Relaxed structures: Cmcm V2B3(010) on Pmc21 AlGaN2(010) [wurtzite (10-10)]

5 cells of V2B3(010) on 3 of AlGaN2(010), with [100] along [100]; the film is strained by +4.0% and +2.9% in the plane and −1.0% along its normal. The learned potential PET-MAD placed the film on the substrate, for up to three pairs of terminations. DFT then relaxed up to 6 Å on each side of the interface, with the rest of the substrate held and the rest of the film rigid, and the same atoms of each slab alone.

The interface (24 Al, 60 B, 24 Ga, 48 N and 40 V atoms), relaxed in r2SCAN+rVV10:
196
Lattice="3.1415 0 0 0 15.2632 0 0 0 51.84" pbc="T T F"
N 0 1.965 6.82
N 0 7.053 6.82
N 0 12.14 6.82
Ga 3.141 0.17 7.033
Ga 3.141 5.258 7.033
Ga 3.141 10.345 7.033
Al 1.572 2.531 7.582
Al 1.572 7.619 7.582
Al 1.572 12.707 7.582
N 1.571 4.422 7.688
N 1.571 9.51 7.688
N 1.571 14.598 7.688
N 1.57 1.895 9.424
N 1.57 6.983 9.424
N 1.57 12.07 9.424
Al 1.571 0.012 9.508
Al 1.571 5.1 9.508
Al 1.571 10.187 9.508
N 3.141 4.499 10.333
N 3.141 9.587 10.333
N 3.141 14.674 10.333
Ga 3.141 2.53 10.351
Ga 3.141 7.618 10.351
Ga 3.141 12.706 10.351
Ga 0 0.002 12.191
N 0 1.963 12.22
Ga 0 5.09 12.191
N 0 7.051 12.22
Ga 0 10.178 12.191
N 0 12.139 12.22
Al 1.571 2.544 13.092
N 1.571 4.433 13.129
Al 1.571 7.632 13.092
N 1.571 9.52 13.129
Al 1.571 12.72 13.092
N 1.571 14.608 13.129
Al 1.571 0 14.895
N 1.571 1.889 14.857
Al 1.571 5.088 14.895
N 1.571 6.976 14.857
Al 1.571 10.176 14.895
N 1.571 12.064 14.857
Ga 0 2.546 15.796
N 0 4.507 15.767
Ga 0 7.634 15.796
N 0 9.595 15.767
Ga 0 12.722 15.796
N 0 14.683 15.767
Ga 0 0.002 17.626
Ga 0 5.09 17.626
Ga 0 10.178 17.626
N 0 1.963 17.655
N 0 7.051 17.655
N 0 12.139 17.655
Al 1.571 2.544 18.527
Al 1.571 7.632 18.527
Al 1.571 12.72 18.527
N 1.571 4.433 18.564
N 1.571 9.52 18.564
N 1.571 14.608 18.564
Al 1.571 0 20.33
N 1.571 1.889 20.292
Al 1.571 5.088 20.33
N 1.571 6.976 20.292
Al 1.571 10.176 20.33
N 1.571 12.064 20.292
Ga 0 2.546 21.231
N 0 4.507 21.202
Ga 0 7.634 21.231
N 0 9.595 21.202
Ga 0 12.722 21.231
N 0 14.683 21.202
Ga 0 5.091 23.038
N 0 1.945 23.081
N 0 7.051 23.053
Ga 0 10.197 23.089
N 0 12.151 23.084
Ga 0 15.248 23.09
Al 1.571 2.528 23.939
Al 1.571 7.667 23.876
N 1.571 4.418 23.957
Al 1.571 12.721 23.967
N 1.571 9.535 24.054
N 1.571 14.618 24.071
N 1.571 6.978 25.579
N 1.571 1.916 25.728
Al 1.571 5.118 25.689
N 1.571 11.998 25.691
Al 1.571 10.105 25.907
Al 1.571 15.261 25.888
Ga 0 2.692 26.625
N 0 4.644 26.576
Ga 0 7.438 26.556
Ga 0 12.579 26.665
N 3.141 14.622 26.762
N 0 9.601 26.9
V 3.141 4.833 28.565
V 3.141 10.81 28.688
V 3.141 14.143 28.697
V 3.141 8.133 28.813
V 3.141 1.683 28.866
B 1.57 3.326 29.327
B 1.57 6.422 29.287
B 1.57 12.506 29.303
B 1.57 0.269 29.435
B 1.57 9.483 29.484
B 1.57 4.882 30.167
B 1.57 11.021 30.244
B 1.57 14.002 30.246
B 1.57 1.829 30.292
B 1.57 7.917 30.268
V 3.141 3.369 31.117
V 3.141 6.398 31.097
V 3.141 12.513 31.111
V 3.141 0.292 31.186
V 3.141 9.479 31.167
B 1.57 4.883 31.946
B 1.57 1.83 32.007
B 1.57 7.93 31.996
B 1.57 10.995 31.99
B 1.57 14.031 31.989
B 1.57 0.296 32.836
B 1.57 3.368 32.819
B 1.57 6.399 32.816
B 1.57 9.464 32.832
B 1.57 12.513 32.829
V 3.141 1.829 33.68
V 3.141 4.882 33.68
V 3.141 7.935 33.68
V 3.141 10.987 33.68
V 3.141 14.04 33.68
B 1.57 0.303 34.542
B 1.57 3.356 34.542
B 1.57 6.408 34.542
B 1.57 9.461 34.542
B 1.57 12.514 34.542
B 1.569 1.829 35.475
B 1.569 4.881 35.475
B 1.569 7.934 35.475
B 1.569 10.987 35.475
B 1.569 14.039 35.475
V 3.141 0.302 36.105
V 3.141 3.355 36.105
V 3.141 6.408 36.105
V 3.141 9.46 36.105
V 3.141 12.513 36.105
V 1.569 1.828 37.762
V 1.569 4.881 37.762
V 1.569 7.933 37.762
V 1.569 10.986 37.762
V 1.569 14.039 37.762
B 3.14 0.302 38.393
B 3.14 3.354 38.393
B 3.14 6.407 38.393
B 3.14 9.46 38.393
B 3.14 12.512 38.393
B 3.141 1.828 39.325
B 3.141 4.881 39.325
B 3.141 7.934 39.325
B 3.141 10.986 39.325
B 3.141 14.039 39.325
V 1.57 0.302 40.187
V 1.57 3.355 40.187
V 1.57 6.407 40.187
V 1.57 9.46 40.187
V 1.57 12.513 40.187
B 3.14 1.83 41.044
B 3.14 4.883 41.044
B 3.14 7.935 41.044
B 3.14 10.988 41.044
B 3.14 14.041 41.044
B 3.14 0.304 41.879
B 3.14 3.357 41.879
B 3.14 6.409 41.879
B 3.14 9.462 41.879
B 3.14 12.514 41.879
V 1.569 1.829 42.715
V 1.569 4.882 42.715
V 1.569 7.934 42.715
V 1.569 10.987 42.715
V 1.569 14.04 42.715
B 3.139 0.304 43.604
B 3.139 3.357 43.604
B 3.139 6.41 43.604
B 3.139 9.462 43.604
B 3.139 12.515 43.604
B 3.138 1.829 44.56
B 3.138 4.881 44.56
B 3.138 7.934 44.56
B 3.138 10.986 44.56
B 3.138 14.039 44.56
V 1.567 0.303 45.034
V 1.567 3.356 45.034
V 1.567 6.409 45.034
V 1.567 9.461 45.034
V 1.567 12.514 45.034

The strained slab of Cmcm V2B3(010) alone (60 B and 40 V atoms), relaxed in r2SCAN+rVV10:
100
Lattice="3.1415 0 0 0 15.2632 0 0 0 30.24" pbc="T T F"
V 3.14 1.855 6.974
V 3.14 4.908 6.974
V 3.14 7.961 6.974
V 3.14 11.013 6.974
V 3.14 14.066 6.974
B 1.57 0.329 7.502
B 1.57 3.382 7.502
B 1.57 6.434 7.502
B 1.57 9.487 7.502
B 1.57 12.54 7.502
B 1.57 1.855 8.426
B 1.57 4.908 8.426
B 1.57 7.961 8.426
B 1.57 11.014 8.426
B 1.57 14.066 8.426
V 3.141 0.329 9.333
V 3.14 3.382 9.333
V 3.141 6.435 9.333
V 3.141 9.487 9.333
V 3.14 12.54 9.333
B 1.57 1.856 10.17
B 1.57 4.908 10.17
B 1.57 7.961 10.17
B 1.57 11.014 10.17
B 1.57 14.066 10.17
B 1.57 0.329 11.009
B 1.57 3.382 11.009
B 1.57 6.435 11.009
B 1.57 9.487 11.009
B 1.57 12.54 11.009
V 3.141 1.856 11.865
V 3.141 4.908 11.865
V 3.141 7.961 11.865
V 3.141 11.014 11.865
V 3.141 14.066 11.865
B 1.569 0.329 12.727
B 1.569 3.382 12.727
B 1.569 6.435 12.727
B 1.569 9.487 12.727
B 1.569 12.54 12.727
B 1.569 1.855 13.66
B 1.569 4.908 13.66
B 1.569 7.96 13.66
B 1.569 11.013 13.66
B 1.569 14.066 13.66
V 3.14 0.329 14.29
V 3.14 3.381 14.29
V 3.14 6.434 14.29
V 3.14 9.487 14.29
V 3.14 12.539 14.29
V 1.569 1.854 15.947
V 1.569 4.907 15.947
V 1.569 7.959 15.947
V 1.569 11.012 15.947
V 1.569 14.065 15.947
B 3.139 0.328 16.578
B 3.139 3.381 16.578
B 3.139 6.433 16.578
B 3.139 9.486 16.578
B 3.139 12.538 16.578
B 3.14 1.855 17.51
B 3.14 4.907 17.51
B 3.14 7.96 17.51
B 3.14 11.013 17.51
B 3.14 14.065 17.51
V 1.569 0.328 18.372
V 1.569 3.381 18.372
V 1.569 6.434 18.372
V 1.569 9.486 18.372
V 1.569 12.539 18.372
B 3.14 1.856 19.229
B 3.14 4.909 19.229
B 3.14 7.962 19.229
B 3.14 11.014 19.229
B 3.14 14.067 19.229
B 3.14 0.33 20.064
B 3.14 3.383 20.064
B 3.14 6.435 20.064
B 3.14 9.488 20.064
B 3.14 12.541 20.064
V 1.569 1.855 20.9
V 1.569 4.908 20.9
V 1.569 7.961 20.9
V 1.569 11.013 20.9
V 1.569 14.066 20.9
B 3.139 0.331 21.789
B 3.139 3.383 21.789
B 3.139 6.436 21.789
B 3.139 9.489 21.789
B 3.139 12.541 21.789
B 3.138 1.855 22.745
B 3.138 4.907 22.745
B 3.138 7.96 22.745
B 3.138 11.013 22.745
B 3.138 14.065 22.745
V 1.567 0.33 23.219
V 1.567 3.382 23.219
V 1.567 6.435 23.219
V 1.567 9.488 23.219
V 1.567 12.54 23.219
